Relaxed structures from a DFT study of interstitial Na in GaAl7N8 (Cm)

They can include metastable forms and reference structures, such as a clean host or a free molecule. Learned potentials proposed many of the starting structures, and made any amorphous part.

A periodic cell (Al56Ga8N64Na, atomic moments summing to 0.7 μB), relaxed in r2SCAN:
129
Lattice="-10.0192 -6.2314 0.0014 10.0192 -6.2314 -0.0014 -0.0004 -6.2314 10.7936" pbc="T T T"
N -1.908 -9.355 0.008
Al 0.007 -9.324 0.005
N -6.891 -6.232 0.005
Al -4.936 -6.231 0.007
Al 5.03 -6.231 0.001
N 8.071 -6.232 -0.002
N -1.908 -3.108 0.008
Al 0.007 -3.139 0.005
N -2.359 -6.231 0.068
Al -2.496 -10.91 0.907
N 0.62 -10.868 0.918
Al 2.525 -10.909 0.9
Al -2.639 -7.865 0.9
Al -7.495 -7.786 0.901
N 0.639 -7.823 0.947
Al 2.515 -7.784 0.906
Al 7.523 -7.785 0.906
N 5.628 -7.749 0.927
Al 2.515 -4.679 0.905
N 5.628 -4.714 0.927
Al -2.639 -4.598 0.9
N 0.639 -4.641 0.946
N 0.62 -1.595 0.918
N -4.496 -7.817 0.954
N -4.496 -4.646 0.954
Na -0.885 -6.231 1.617
Al 0.008 -14.001 2.693
Al -5.002 -10.91 2.706
N -1.893 -10.903 2.703
Al 0.009 -10.924 2.693
N 3.097 -10.916 2.712
Al 4.981 -10.898 2.724
N -6.922 -7.78 2.713
Al -5.038 -7.796 2.725
N -1.89 -7.814 2.717
N 3.116 -7.788 2.707
Al 5.018 -7.785 2.705
N 8.126 -7.791 2.702
N 3.115 -4.676 2.706
N -1.89 -4.649 2.717
Al 0.09 -7.915 2.769
Al 0.09 -4.548 2.77
Al -2.482 -12.463 3.602
N 0.594 -12.463 3.594
Al 2.492 -12.463 3.605
N -4.42 -9.352 3.607
Al -2.518 -9.359 3.605
N 0.663 -9.415 3.601
Al 2.553 -9.36 3.611
Al -7.467 -9.335 3.612
N 5.6 -9.342 3.606
Al 7.502 -9.335 3.604
N -4.398 -6.232 3.565
Al -2.523 -6.231 3.648
N 0.583 -6.231 3.579
Al 2.504 -6.232 3.594
N 5.641 -6.231 3.564
N 0.663 -3.048 3.601
Ga -0.004 -15.574 5.414
Ga -5.007 -12.462 5.401
N -1.892 -12.463 5.4
Al 0.016 -12.463 5.393
N 3.062 -12.463 5.402
Ga 5.011 -12.463 5.411
Al -4.992 -9.353 5.408
N -1.952 -9.355 5.402
Ga -0.003 -9.351 5.414
N -6.893 -9.35 5.405
N 3.126 -9.345 5.404
Al 5.028 -9.34 5.407
N 8.068 -9.34 5.4
N -1.891 -6.231 5.415
Al 0.013 -6.231 5.397
N 3.056 -6.232 5.393
Al -2.495 -14.008 6.314
N 0.628 -14 6.291
Al 2.521 -14.027 6.304
Al -7.502 -10.902 6.305
N -4.386 -10.875 6.323
Al -2.495 -10.918 6.314
N 0.628 -10.926 6.29
Al 2.521 -10.898 6.304
N 5.65 -10.87 6.31
Al 7.537 -10.902 6.309
N -4.369 -7.824 6.312
Al -2.482 -7.792 6.31
N 0.621 -7.755 6.317
Al 2.517 -7.793 6.304
N 5.634 -7.818 6.322
N 0.621 -4.707 6.316
N 3.184 -14.058 8.073
N -1.879 -14.006 8.102
Al 0.022 -14.024 8.06
Al -10.001 -10.905 8.103
N -6.91 -10.898 8.096
Al -5.011 -10.905 8.096
N -1.879 -10.92 8.102
Al 0.023 -10.901 8.059
N 3.184 -10.867 8.073
Al 5.062 -10.884 8.09
N 8.136 -10.908 8.101
Al -4.957 -7.81 8.091
N -1.883 -7.788 8.103
Al 0.019 -7.789 8.102
N 3.11 -7.796 8.095
Al 5.008 -7.789 8.095
N 0.848 -12.462 8.678
Al 2.673 -12.462 8.921
Al -2.466 -15.569 8.996
N 0.601 -15.568 8.989
Al 2.506 -15.572 8.98
Al -7.477 -12.463 9.002
N -4.448 -12.463 8.962
Al -2.525 -12.463 9.028
N 5.615 -12.463 8.989
Al 7.522 -12.463 8.992
N -4.36 -9.361 8.962
Al -2.467 -9.357 8.996
N 0.601 -9.357 8.989
Al 2.506 -9.353 8.98
N 5.66 -9.333 8.961
N 0.637 -6.231 8.957
Ga 0.186 -12.464 10.444
N 3.039 -15.567 10.781
Ga 4.977 -15.546 10.779
Ga -10.011 -12.463 10.793
N 3.119 -12.463 10.775
N 3.039 -9.359 10.78
Ga 4.977 -9.379 10.779

A periodic cell (Al28Ga4N32Na, charge -1), relaxed in r2SCAN:
65
Lattice="-5.0094 -6.2314 -5.3961 5.0094 -6.2314 5.3961 -5.0098 -6.2314 5.3975" pbc="T T T"
Al -5.004 -7.819 -2.744
N -4.52 -6.24 -1.963
Al -7.397 -9.389 -1.763
N -4.36 -9.311 -1.81
Al -2.484 -9.314 -1.778
Al -2.62 -6.228 -1.815
Al -2.431 -3.161 -1.791
N -1.892 -12.448 -0.008
N -6.924 -9.407 0.006
Ga -4.998 -9.4 0.01
N -1.869 -9.285 0.006
Al -4.823 -6.23 -0.018
N -2.865 -6.13 0.018
N -1.728 -3.171 -0.02
Al -1.617 -5.02 0.677
N -4.356 -10.986 0.899
Al -7.49 -10.93 0.903
Al -2.47 -10.882 0.875
N 0.642 -10.859 0.869
N 0.744 -7.864 0.903
Al -2.607 -7.753 0.884
N 0.65 -1.558 0.896
N -4.492 -7.873 0.967
N -1.875 -14.099 2.643
Al 0.004 -10.896 2.633
N -1.86 -7.78 2.627
Al 0.046 -7.8 2.627
N -1.73 -4.7 2.639
N -6.869 -14.003 2.699
Al -4.953 -14.023 2.683
N -6.881 -10.953 2.692
Al -4.968 -10.959 2.694
N -1.875 -10.884 2.654
Al -5.008 -7.822 2.714
Al 0.212 -4.67 2.702
N -4.259 -12.498 3.478
N -4.384 -9.381 3.546
N 0.671 -9.366 3.513
Al -2.508 -9.329 3.505
N -4.333 -6.245 3.527
Al -2.416 -6.227 3.538
N -4.349 -15.626 3.557
Al -2.387 -12.496 3.554
N 0.62 -6.282 3.596
Al 2.494 -6.276 3.615
N -1.862 -12.569 5.322
Ga -0.131 -9.294 5.25
N -2.021 -9.234 5.281
Al -4.955 -15.546 5.371
Ga -4.767 -12.432 5.385
Al -4.783 -9.357 5.377
Al 0.043 -6.269 5.384
Ga -4.952 -6.221 5.369
N -1.864 -6.226 5.374
Al 2.644 -7.774 6.233
Al -2.398 -14.043 6.288
Al -2.138 -10.914 6.287
N -0.124 -10.876 6.333
Al -2.486 -7.758 6.286
N 0.694 -7.817 6.268
N -4.075 -10.769 6.38
Na 1.651 -9.878 6.866
N -1.879 -14.037 8.129
Al -0.144 -10.963 8.176
N -1.978 -10.924 8.258

A periodic cell (Al28Ga4N32Na, charge +1), relaxed in HSE06:
65
Lattice="-5.0094 -6.2314 -5.3961 5.0094 -6.2314 5.3961 -5.0098 -6.2314 5.3975" pbc="T T T"
Al -5.008 -7.762 -2.692
Al -2.369 -9.186 -1.881
N -4.368 -9.307 -1.85
N -4.395 -6.225 -1.78
Al -2.498 -6.194 -1.791
Al -2.471 -3.129 -1.787
Na -3.373 -10.878 -0.883
Al -5.049 -12.503 0.042
N -6.925 -12.443 -0.004
N -1.949 -12.438 0.002
N -1.898 -9.351 0.006
N -6.981 -9.344 -0.009
Ga -5.063 -9.278 0.036
Al -4.991 -6.215 0.019
N -1.942 -6.223 0.005
N -1.888 -3.102 0.009
Al -7.515 -10.897 0.916
N 0.606 -10.864 0.942
Al -2.485 -7.783 0.911
N 0.615 -7.81 0.93
N -4.375 -7.74 0.928
Al -2.503 -4.659 0.899
N 0.622 -4.633 0.909
N 0.617 -1.569 0.928
N -4.378 -10.924 0.961
Al -2.387 -10.896 1.095
Al -0.042 -4.656 2.64
Al -4.952 -13.981 2.703
N -1.899 -14.005 2.713
N -6.85 -13.918 2.663
N -6.9 -10.897 2.705
Al -5 -10.894 2.729
Al 0.056 -10.89 2.745
Al -4.954 -7.799 2.704
N -1.898 -7.789 2.714
Al 0.001 -7.792 2.707
N -1.914 -4.657 2.696
N -1.838 -10.889 2.818
Al 2.608 -6.368 3.518
N -4.429 -15.56 3.602
Al -2.521 -15.566 3.585
Al -2.469 -12.463 3.65
N -4.357 -12.441 3.579
N -4.391 -9.342 3.614
Al -2.496 -9.324 3.646
N 0.647 -9.326 3.581
N -4.393 -6.225 3.566
Al -2.493 -6.219 3.59
N 0.609 -6.24 3.588
Ga -5 -18.68 5.405
Al -4.993 -15.568 5.411
Ga -5.005 -12.456 5.401
N -1.889 -12.462 5.44
Al -4.993 -9.33 5.405
N -1.942 -9.326 5.437
Ga 0.007 -9.34 5.41
Al -2.509 -14.023 6.294
Al -2.494 -10.897 6.319
N 0.619 -10.921 6.325
Al -2.507 -7.755 6.293
N 0.634 -7.759 6.324
Al 2.524 -7.78 6.306
N -1.842 -14.089 8.06
N -1.896 -10.897 8.126
Al 0.014 -10.896 8.102

A periodic cell (Al28Ga4N32Na, net moment 1 μB), relaxed in HSE06:
65
Lattice="-5.0094 -6.2314 -5.3961 5.0094 -6.2314 5.3961 -5.0098 -6.2314 5.3975" pbc="T T T"
Al -4.985 -7.79 -2.718
N -4.462 -6.232 -1.861
N -4.342 -9.285 -1.793
Al -2.452 -9.316 -1.775
Al -2.521 -6.233 -1.754
Al -2.452 -3.149 -1.776
N -6.914 -12.464 0.022
N -1.952 -12.465 0.013
Ga -0.007 -12.464 0.017
N -6.98 -9.364 -0.003
Ga -5.059 -9.366 0.002
N -1.899 -9.34 0.023
Al 0.015 -9.306 0.019
Al -4.843 -6.232 0.02
Al 0.016 -3.159 0.019
N -1.898 -3.125 0.022
N -2.511 -6.232 0.083
Al -7.516 -10.911 0.919
N -4.394 -10.928 0.88
Al -2.498 -10.904 0.905
N 0.616 -10.865 0.904
Al -2.669 -7.873 0.915
N 0.676 -7.81 0.947
N 0.676 -4.655 0.947
Al -2.669 -4.591 0.916
N 0.616 -1.6 0.905
N -4.525 -7.839 0.987
Na -0.929 -6.232 1.561
N -1.85 -14.071 2.678
N -6.886 -14.002 2.707
Al -4.981 -14.014 2.661
N -6.887 -10.927 2.708
Al -4.982 -10.913 2.661
N -1.851 -10.856 2.677
Al 0.024 -10.905 2.678
N -1.891 -7.812 2.715
N -1.891 -4.654 2.716
Al 0.103 -7.901 2.764
Al -5.048 -7.802 2.755
Al 0.103 -4.564 2.764
N -4.142 -12.463 3.3
Al -2.298 -12.464 3.542
N -4.427 -15.557 3.607
Al -2.521 -15.572 3.601
N -4.427 -9.371 3.606
Al -2.521 -9.356 3.603
N 0.668 -9.411 3.603
N -4.4 -6.232 3.576
Al -2.519 -6.233 3.647
N 0.573 -6.232 3.583
Al 2.487 -6.232 3.616
Ga -4.699 -12.464 5.08
N -1.841 -12.464 5.391
N -1.97 -9.333 5.395
Ga -0.049 -9.33 5.398
Al 0.002 -6.232 5.396
Al -2.44 -14.015 6.311
Al -2.439 -10.913 6.311
Al -2.507 -7.785 6.315
N 0.615 -7.768 6.276
Al 2.511 -7.793 6.302
N 0.484 -10.857 6.383
N -1.925 -14.024 8.142
N -1.925 -10.903 8.142
Al -0.039 -10.895 8.151

A periodic cell (Al28Ga4N32Na, charge -1), relaxed in HSE06:
65
Lattice="-5.0094 -6.2314 -5.3961 5.0094 -6.2314 5.3961 -5.0098 -6.2314 5.3975" pbc="T T T"
Al -4.952 -7.784 -2.714
N -4.424 -6.232 -1.868
N -4.338 -9.291 -1.789
Al -2.453 -9.316 -1.774
Al -2.453 -3.148 -1.774
Al -2.399 -6.233 -1.666
N -6.917 -12.464 0.018
N -1.953 -12.464 0.019
Ga -0.006 -12.464 0.017
N -6.992 -9.363 -0.003
Ga -5.074 -9.376 -0.004
N -1.907 -9.334 0.03
Al 0.014 -9.285 0.029
Al -4.749 -6.232 0.041
Al 0.014 -3.18 0.029
N -1.907 -3.131 0.03
N -2.724 -6.232 0.169
Al -7.521 -10.91 0.92
N -4.392 -10.93 0.866
Al -2.495 -10.907 0.921
N 0.616 -10.864 0.894
N 0.615 -1.601 0.894
N -4.556 -7.884 1.016
Al -2.705 -7.896 0.953
N 0.681 -7.82 0.958
Al -2.705 -4.569 0.953
N 0.681 -4.644 0.958
Na -0.932 -6.232 1.465
N -1.815 -14.087 2.681
N -6.882 -14.015 2.696
Al -4.969 -14.007 2.655
N -6.882 -10.913 2.696
Al -4.969 -10.921 2.655
Al 0.057 -10.912 2.682
N -1.815 -10.84 2.681
N -1.885 -7.805 2.718
N -1.885 -4.659 2.718
Al 0.105 -7.896 2.751
Al -5.063 -7.815 2.77
Al 0.105 -4.569 2.751
N -4.036 -12.464 3.191
N -4.419 -15.55 3.617
Al -2.512 -15.57 3.604
Al -2.246 -12.464 3.553
N -4.419 -9.377 3.617
Al -2.512 -9.358 3.604
N 0.671 -9.405 3.607
N -4.401 -6.232 3.57
Al -2.513 -6.232 3.636
N 0.568 -6.232 3.584
Al 2.477 -6.232 3.622
Ga -4.868 -12.466 4.893
N -1.806 -12.464 5.398
N -1.983 -9.333 5.393
Ga -0.065 -9.32 5.392
Al 0 -6.232 5.393
Al -2.451 -13.996 6.305
Al -2.452 -10.932 6.305
Al -2.512 -7.786 6.316
N 0.618 -7.766 6.262
Al 2.514 -7.789 6.318
N 0.453 -10.812 6.412
N -1.932 -14.019 8.153
N -1.932 -10.909 8.153
Al -0.053 -10.881 8.167

A periodic cell (Al28Ga4N32Na, charge -2, net moment 1 μB), relaxed in HSE06:
65
Lattice="-5.0094 -6.2314 -5.3961 5.0094 -6.2314 5.3961 -5.0098 -6.2314 5.3975" pbc="T T T"
Al -4.948 -7.797 -2.731
N -4.438 -6.232 -1.881
Al -7.512 -9.345 -1.798
N -4.341 -9.275 -1.758
Al -2.459 -9.319 -1.771
Al -2.459 -3.146 -1.771
Al -2.445 -6.233 -1.719
N -6.925 -12.464 0.015
Al -5.015 -12.464 0.034
N -1.965 -12.464 0.035
Ga -0.015 -12.464 0.019
N -6.987 -9.352 -0.009
Ga -5.073 -9.357 0.017
N -1.92 -9.342 0.036
Al 0.006 -9.219 0.013
Al -4.753 -6.232 0.033
Al 0.006 -3.246 0.013
N -1.92 -3.122 0.036
N -2.687 -6.232 0.134
Al -7.545 -10.897 0.896
N -4.412 -10.91 0.879
Al -2.514 -10.908 0.938
N 0.596 -10.853 0.87
Al -2.679 -7.881 0.944
Al -2.679 -4.583 0.944
N 0.596 -1.611 0.87
N -4.537 -7.859 1.02
N 0.715 -7.885 1.065
N 0.715 -4.578 1.067
Na -0.826 -6.231 1.411
N -1.805 -14.094 2.685
N -6.921 -14.029 2.664
Al -4.987 -14.025 2.694
N -6.921 -10.899 2.664
Al -4.986 -10.904 2.695
Al 0.061 -10.899 2.665
N -1.805 -10.834 2.685
N -1.87 -7.794 2.714
N -1.87 -4.671 2.715
Al 0.107 -7.901 2.796
Al -5.046 -7.801 2.775
Al 0.107 -4.563 2.797
N -4.004 -12.464 3.068
N -4.392 -15.584 3.602
Al -2.252 -12.464 3.552
Al -2.502 -9.351 3.598
N 0.669 -9.421 3.637
N -4.392 -9.344 3.603
N -4.387 -6.232 3.577
Al -2.498 -6.232 3.627
N 0.573 -6.232 3.626
Al 2.479 -6.232 3.638
Ga -4.991 -12.466 4.705
N -1.809 -12.464 5.402
N -1.978 -9.344 5.386
Ga -0.064 -9.339 5.412
Al -2.464 -13.995 6.324
Al -2.464 -10.932 6.324
Al -2.536 -7.8 6.291
N 0.597 -7.786 6.275
Al 2.495 -7.788 6.335
N 0.472 -10.837 6.416
N -1.911 -14.013 8.173
N -1.91 -10.915 8.173
Al -0.037 -10.896 8.171

A periodic cell (Al28Ga4N32Na, net moment 1 μB), relaxed in HSE06:
65
Lattice="-5.0094 -6.2314 -5.3961 5.0094 -6.2314 5.3961 -5.0098 -6.2314 5.3975" pbc="T T T"
Al -4.984 -7.744 -2.718
N -4.251 -9.249 -1.974
Al -2.334 -9.179 -1.909
N -4.384 -6.217 -1.785
Al -2.49 -6.192 -1.796
Al -2.463 -3.121 -1.787
Na -3.373 -10.836 -0.858
N -6.944 -12.446 0.001
Al -5.051 -12.428 0.036
N -1.926 -12.442 -0.007
Ga -5.152 -9.402 -0.038
N -1.872 -9.36 0.002
N -7.114 -9.299 0.01
Al -4.994 -6.249 0.013
N -1.965 -6.233 0.008
Ga -0.016 -6.22 0.039
N -1.892 -3.1 0.011
Al 0.014 -3.101 0.025
Al -7.524 -10.89 0.911
N 0.597 -10.87 0.944
N -4.405 -7.807 0.891
Al -2.508 -7.817 0.896
Al -2.508 -4.661 0.892
N 0.602 -4.634 0.941
N 0.617 -1.551 0.899
N 0.592 -7.798 0.953
N -4.26 -11.012 1.077
Al -2.352 -10.919 1.117
Al -4.937 -13.964 2.691
N -1.89 -13.999 2.711
N -6.817 -13.893 2.654
N -6.886 -10.889 2.704
Al -4.951 -7.822 2.68
N -1.907 -7.791 2.711
Al -0.002 -7.782 2.72
N -1.936 -4.648 2.684
Al -0.048 -4.621 2.717
Al -4.972 -10.911 2.761
N -1.809 -10.884 2.847
Al 0.067 -10.886 2.752
Al 2.609 -6.36 3.525
N -4.381 -6.231 3.535
N -4.441 -15.559 3.581
Al -2.535 -15.56 3.586
N -4.354 -12.458 3.632
N -4.388 -9.344 3.636
N 0.655 -9.323 3.583
N 0.645 -6.25 3.587
Al -2.484 -6.214 3.588
Al -2.467 -12.459 3.659
Al -2.495 -9.323 3.652
Al -4.972 -15.56 5.41
N -1.893 -12.452 5.448
N -1.945 -9.327 5.444
Ga 0.007 -9.333 5.414
Ga -4.991 -6.216 5.375
Al -2.535 -13.992 6.316
Al -2.511 -10.894 6.333
N 0.615 -10.936 6.307
Al -2.506 -7.754 6.3
Al 2.519 -7.769 6.301
N 0.631 -7.743 6.304
N -1.837 -14.083 8.068
N -1.879 -10.907 8.123
Al 0.017 -10.901 8.084

A periodic cell (Al28Ga4N32Na, charge -3), relaxed in HSE06:
65
Lattice="-5.0094 -6.2314 -5.3961 5.0094 -6.2314 5.3961 -5.0098 -6.2314 5.3975" pbc="T T T"
Ga -5.015 -6.24 -5.376
Al -4.934 -7.809 -2.757
N -4.432 -6.234 -1.902
Al -7.485 -9.351 -1.813
N -4.327 -9.272 -1.76
Al -2.446 -9.311 -1.769
Al -2.465 -6.207 -1.763
Al -2.459 -3.138 -1.773
N -6.92 -12.462 0.013
N -1.961 -12.463 0.047
N -6.963 -9.342 -0.03
Ga -5.056 -9.345 0.015
N -1.922 -9.344 0.038
Al -4.745 -6.234 0.015
N -1.923 -3.117 0.039
Al -5.008 -12.46 0.07
N -2.643 -6.237 0.101
N 0.583 -10.846 0.837
N 0.597 -1.639 0.846
Al -7.566 -10.875 0.863
N -4.416 -10.888 0.882
Al -2.653 -7.871 0.933
Al -2.642 -4.603 0.93
Al -2.516 -10.908 0.955
N -4.515 -7.84 1.011
N 0.755 -4.575 1.113
N 0.788 -7.998 1.206
Na -0.719 -6.282 1.369
N -6.958 -10.869 2.62
Al 0.082 -10.883 2.641
N -1.785 -14.096 2.684
N -6.922 -14.019 2.655
Al -4.964 -14.022 2.749
Al -4.996 -10.885 2.728
N -1.78 -10.828 2.69
N -1.846 -7.787 2.715
N -1.838 -4.686 2.703
Al -5.013 -7.787 2.773
Al 0.121 -4.574 2.815
Al 0.118 -7.919 2.863
N -3.967 -12.441 2.971
Al -2.252 -12.463 3.547
N -4.348 -15.61 3.582
N -4.347 -9.31 3.575
Al -2.478 -9.349 3.595
N -4.361 -6.231 3.58
Al -2.474 -6.234 3.621
N 0.673 -9.444 3.688
N 0.59 -6.234 3.662
Al 2.496 -6.231 3.652
Ga -5.036 -12.415 4.606
Al -5 -15.337 5.378
N -1.798 -12.469 5.402
Al -5.009 -9.58 5.359
N -1.962 -9.353 5.39
Ga -0.051 -9.357 5.449
Al -2.447 -14.006 6.345
Al -2.446 -10.939 6.335
Al -2.538 -7.807 6.282
N 0.594 -7.798 6.292
Al 2.492 -7.787 6.344
N 0.501 -10.868 6.422
N -1.869 -14.001 8.194
N -1.882 -10.914 8.185
Al -0.008 -10.905 8.178

A periodic cell (Al28Ga4N32Na, charge +1), relaxed in DD-RSH-CAM:
65
Lattice="-5.0094 -6.2314 -5.3961 5.0094 -6.2314 5.3961 -5.0098 -6.2314 5.3975" pbc="T T T"
Al -5.006 -7.765 -2.691
Al -2.37 -9.189 -1.88
N -4.367 -9.31 -1.849
N -4.396 -6.225 -1.781
Al -2.499 -6.194 -1.791
Al -2.471 -3.129 -1.789
Na -3.374 -10.879 -0.884
Al -5.048 -12.503 0.043
Ga -10.007 -12.449 0.009
N -6.925 -12.444 -0.003
N -1.95 -12.438 0.002
N -1.899 -9.35 0.007
N -6.982 -9.343 -0.008
Ga -5.061 -9.278 0.036
Al -4.991 -6.215 0.02
N -1.944 -6.222 0.005
N -1.89 -3.102 0.009
Al -7.516 -10.896 0.916
N 0.607 -10.862 0.943
Al -2.486 -7.782 0.911
N 0.616 -7.811 0.931
N -4.375 -7.738 0.93
Al -2.503 -4.659 0.9
N 0.622 -4.631 0.91
N 0.618 -1.572 0.93
N -4.377 -10.924 0.959
Al -2.389 -10.896 1.092
Al -0.041 -4.655 2.64
Al -4.954 -13.981 2.703
N -1.897 -14.006 2.713
N -6.852 -13.922 2.665
N -6.899 -10.897 2.705
Al -4.999 -10.895 2.726
Al 0.055 -10.889 2.744
Al -4.955 -7.798 2.704
N -1.897 -7.789 2.714
Al 0.003 -7.791 2.707
N -1.913 -4.656 2.697
N -1.84 -10.889 2.813
Al 2.607 -6.366 3.52
N -4.429 -15.56 3.602
Al -2.521 -15.566 3.587
Al -2.469 -12.463 3.647
N -4.356 -12.442 3.576
N -4.391 -9.342 3.613
Al -2.496 -9.324 3.644
N 0.648 -9.327 3.578
N -4.391 -6.224 3.564
Al -2.492 -6.219 3.59
N 0.609 -6.239 3.589
Al -4.993 -15.568 5.412
Ga -5.003 -12.455 5.4
N -1.89 -12.462 5.438
Al -4.993 -9.331 5.405
N -1.944 -9.326 5.435
Ga 0.009 -9.339 5.41
Al -2.509 -14.023 6.295
Al -2.495 -10.896 6.319
N 0.62 -10.923 6.327
Al -2.507 -7.757 6.294
N 0.633 -7.756 6.326
Al 2.522 -7.779 6.307
N -1.843 -14.085 8.062
N -1.896 -10.898 8.126
Al 0.015 -10.896 8.102

A periodic cell (Al28Ga4N32Na, net moment 1 μB), relaxed in DD-RSH-CAM:
65
Lattice="-5.0094 -6.2314 -5.3961 5.0094 -6.2314 5.3961 -5.0098 -6.2314 5.3975" pbc="T T T"
Al -4.986 -7.795 -2.719
N -4.467 -6.232 -1.872
N -4.343 -9.292 -1.797
Al -2.454 -9.316 -1.779
Al -2.524 -6.232 -1.752
Al -2.454 -3.149 -1.779
N -6.917 -12.464 0.021
Al -5.009 -12.464 0.004
N -1.954 -12.464 0.012
Ga -0.005 -12.464 0.017
N -6.981 -9.366 -0.005
Ga -5.059 -9.373 0.001
N -1.904 -9.338 0.021
Al 0.015 -9.304 0.019
Al -4.808 -6.232 0.019
Al 0.015 -3.161 0.019
N -1.903 -3.127 0.021
N -2.577 -6.233 0.085
Al -7.519 -10.91 0.918
N -4.394 -10.933 0.885
Al -2.5 -10.904 0.906
N 0.615 -10.861 0.905
Al -2.682 -7.877 0.917
N 0.686 -7.809 0.947
N 0.686 -4.656 0.946
Al -2.682 -4.588 0.917
N 0.615 -1.604 0.905
N -4.534 -7.848 0.991
Na -0.955 -6.232 1.526
N -1.85 -14.073 2.677
N -6.886 -14 2.707
Al -4.98 -14.011 2.668
N -6.886 -10.927 2.707
Al -4.98 -10.916 2.668
N -1.85 -10.855 2.677
Al 0.024 -10.902 2.677
N -1.889 -7.806 2.71
N -1.889 -4.658 2.71
Al 0.104 -7.892 2.76
Al -5.046 -7.805 2.757
Al 0.104 -4.573 2.76
N -4.139 -12.464 3.307
Al -2.293 -12.464 3.537
N -4.424 -15.556 3.611
Al -2.518 -15.575 3.599
N -4.424 -9.372 3.611
Al -2.518 -9.352 3.599
N 0.666 -9.405 3.599
N -4.4 -6.232 3.573
Al -2.52 -6.232 3.644
N 0.571 -6.232 3.585
Al 2.486 -6.233 3.616
Ga -4.635 -12.464 5.106
N -1.842 -12.464 5.391
N -1.972 -9.33 5.391
Ga -0.05 -9.323 5.397
Al -2.425 -14.019 6.315
Al -2.425 -10.908 6.315
Al -2.51 -7.786 6.314
N 0.615 -7.763 6.281
Al 2.51 -7.792 6.302
N 0.476 -10.848 6.387
N -1.921 -14.023 8.146
N -1.921 -10.905 8.146
Al -0.037 -10.891 8.153

A periodic cell (Al28Ga4N32Na, charge -1), relaxed in DD-RSH-CAM:
65
Lattice="-5.0094 -6.2314 -5.3961 5.0094 -6.2314 5.3961 -5.0098 -6.2314 5.3975" pbc="T T T"
Al -4.953 -7.785 -2.713
N -4.426 -6.232 -1.868
N -4.34 -9.293 -1.792
Al -2.456 -9.318 -1.776
Al -2.456 -3.147 -1.776
Al -2.4 -6.233 -1.668
N -6.919 -12.464 0.016
N -1.955 -12.464 0.018
Ga -0.005 -12.464 0.018
N -6.991 -9.364 -0.005
Ga -5.071 -9.376 -0.002
N -1.91 -9.334 0.029
Al 0.013 -9.286 0.029
Al -4.745 -6.232 0.042
Al 0.013 -3.179 0.029
N -1.91 -3.131 0.029
N -2.727 -6.232 0.166
Al -7.523 -10.909 0.919
N -4.393 -10.933 0.87
Al -2.497 -10.908 0.921
N 0.615 -10.862 0.896
Al -2.704 -7.892 0.95
N 0.615 -1.603 0.896
N -4.553 -7.883 1.017
N 0.681 -7.822 0.96
Al -2.705 -4.573 0.95
N 0.681 -4.642 0.96
Na -0.936 -6.232 1.467
N -1.816 -14.086 2.68
N -6.884 -14.018 2.694
Al -4.97 -14.005 2.658
N -6.884 -10.91 2.694
Al -4.97 -10.922 2.658
Al 0.056 -10.911 2.683
N -1.816 -10.841 2.68
Al 0.105 -7.894 2.75
N -1.885 -7.804 2.716
N -1.886 -4.66 2.716
Al 0.105 -4.571 2.75
Al -5.061 -7.815 2.768
N -4.038 -12.464 3.201
Al -2.249 -12.464 3.55
N -4.417 -15.551 3.617
Al -2.511 -15.57 3.603
N -4.417 -9.377 3.617
Al -2.511 -9.357 3.603
N 0.669 -9.403 3.604
N -4.4 -6.232 3.569
Al -2.514 -6.232 3.634
N 0.57 -6.232 3.585
Al 2.48 -6.232 3.621
Ga -4.848 -12.465 4.908
N -1.812 -12.464 5.398
N -1.982 -9.332 5.391
Ga -0.062 -9.32 5.394
Al 0 -6.232 5.394
Al -2.451 -13.999 6.306
Al -2.452 -10.928 6.306
Al -2.513 -7.787 6.315
N 0.617 -7.763 6.266
Al 2.512 -7.788 6.317
N 0.457 -10.814 6.413
N -1.93 -14.019 8.153
N -1.93 -10.909 8.153
Al -0.052 -10.882 8.164

A periodic cell (Al28Ga4N32Na, charge -2, net moment 1 μB), relaxed in DD-RSH-CAM:
65
Lattice="-5.0094 -6.2314 -5.3961 5.0094 -6.2314 5.3961 -5.0098 -6.2314 5.3975" pbc="T T T"
Al -4.95 -7.797 -2.73
N -4.439 -6.232 -1.881
Al -7.511 -9.345 -1.799
N -4.342 -9.277 -1.761
Al -2.461 -9.319 -1.772
Al -2.461 -3.146 -1.771
Al -2.446 -6.233 -1.719
N -6.926 -12.464 0.014
Al -5.015 -12.464 0.033
N -1.966 -12.464 0.035
Ga -0.013 -12.464 0.019
N -6.986 -9.353 -0.011
Ga -5.07 -9.358 0.018
N -1.924 -9.343 0.035
Al 0.005 -9.22 0.012
Al -4.749 -6.232 0.035
Al 0.005 -3.245 0.013
N -1.923 -3.122 0.035
N -2.688 -6.232 0.133
Al -7.546 -10.895 0.896
N -4.413 -10.914 0.882
Al -2.516 -10.909 0.937
N 0.596 -10.852 0.873
Al -2.679 -7.878 0.941
Al -2.679 -4.587 0.941
N 0.596 -1.612 0.873
N -4.534 -7.858 1.019
N 0.715 -7.886 1.065
N 0.715 -4.577 1.067
Na -0.83 -6.231 1.417
N -1.806 -14.092 2.685
N -6.923 -14.03 2.663
Al -4.987 -14.023 2.696
N -6.922 -10.898 2.663
Al -4.986 -10.905 2.696
Al 0.059 -10.899 2.666
N -1.807 -10.835 2.684
N -1.871 -7.792 2.713
N -1.871 -4.672 2.713
Al 0.107 -7.9 2.793
Al -5.044 -7.801 2.772
Al 0.107 -4.564 2.794
N -4.007 -12.464 3.078
Al -2.255 -12.464 3.549
N -4.39 -15.585 3.601
Al -2.501 -9.351 3.598
N 0.667 -9.418 3.634
N -4.39 -9.343 3.601
N -4.387 -6.232 3.575
Al -2.499 -6.232 3.626
N 0.576 -6.232 3.625
Al 2.482 -6.232 3.638
Ga -4.976 -12.466 4.719
N -1.815 -12.464 5.403
N -1.977 -9.343 5.385
Ga -0.061 -9.338 5.413
Al -2.465 -13.998 6.325
Al -2.465 -10.929 6.325
Al -2.537 -7.801 6.291
N 0.597 -7.783 6.278
Al 2.494 -7.787 6.334
N 0.476 -10.838 6.415
N -1.908 -14.013 8.172
N -1.908 -10.914 8.172
Al -0.035 -10.896 8.168
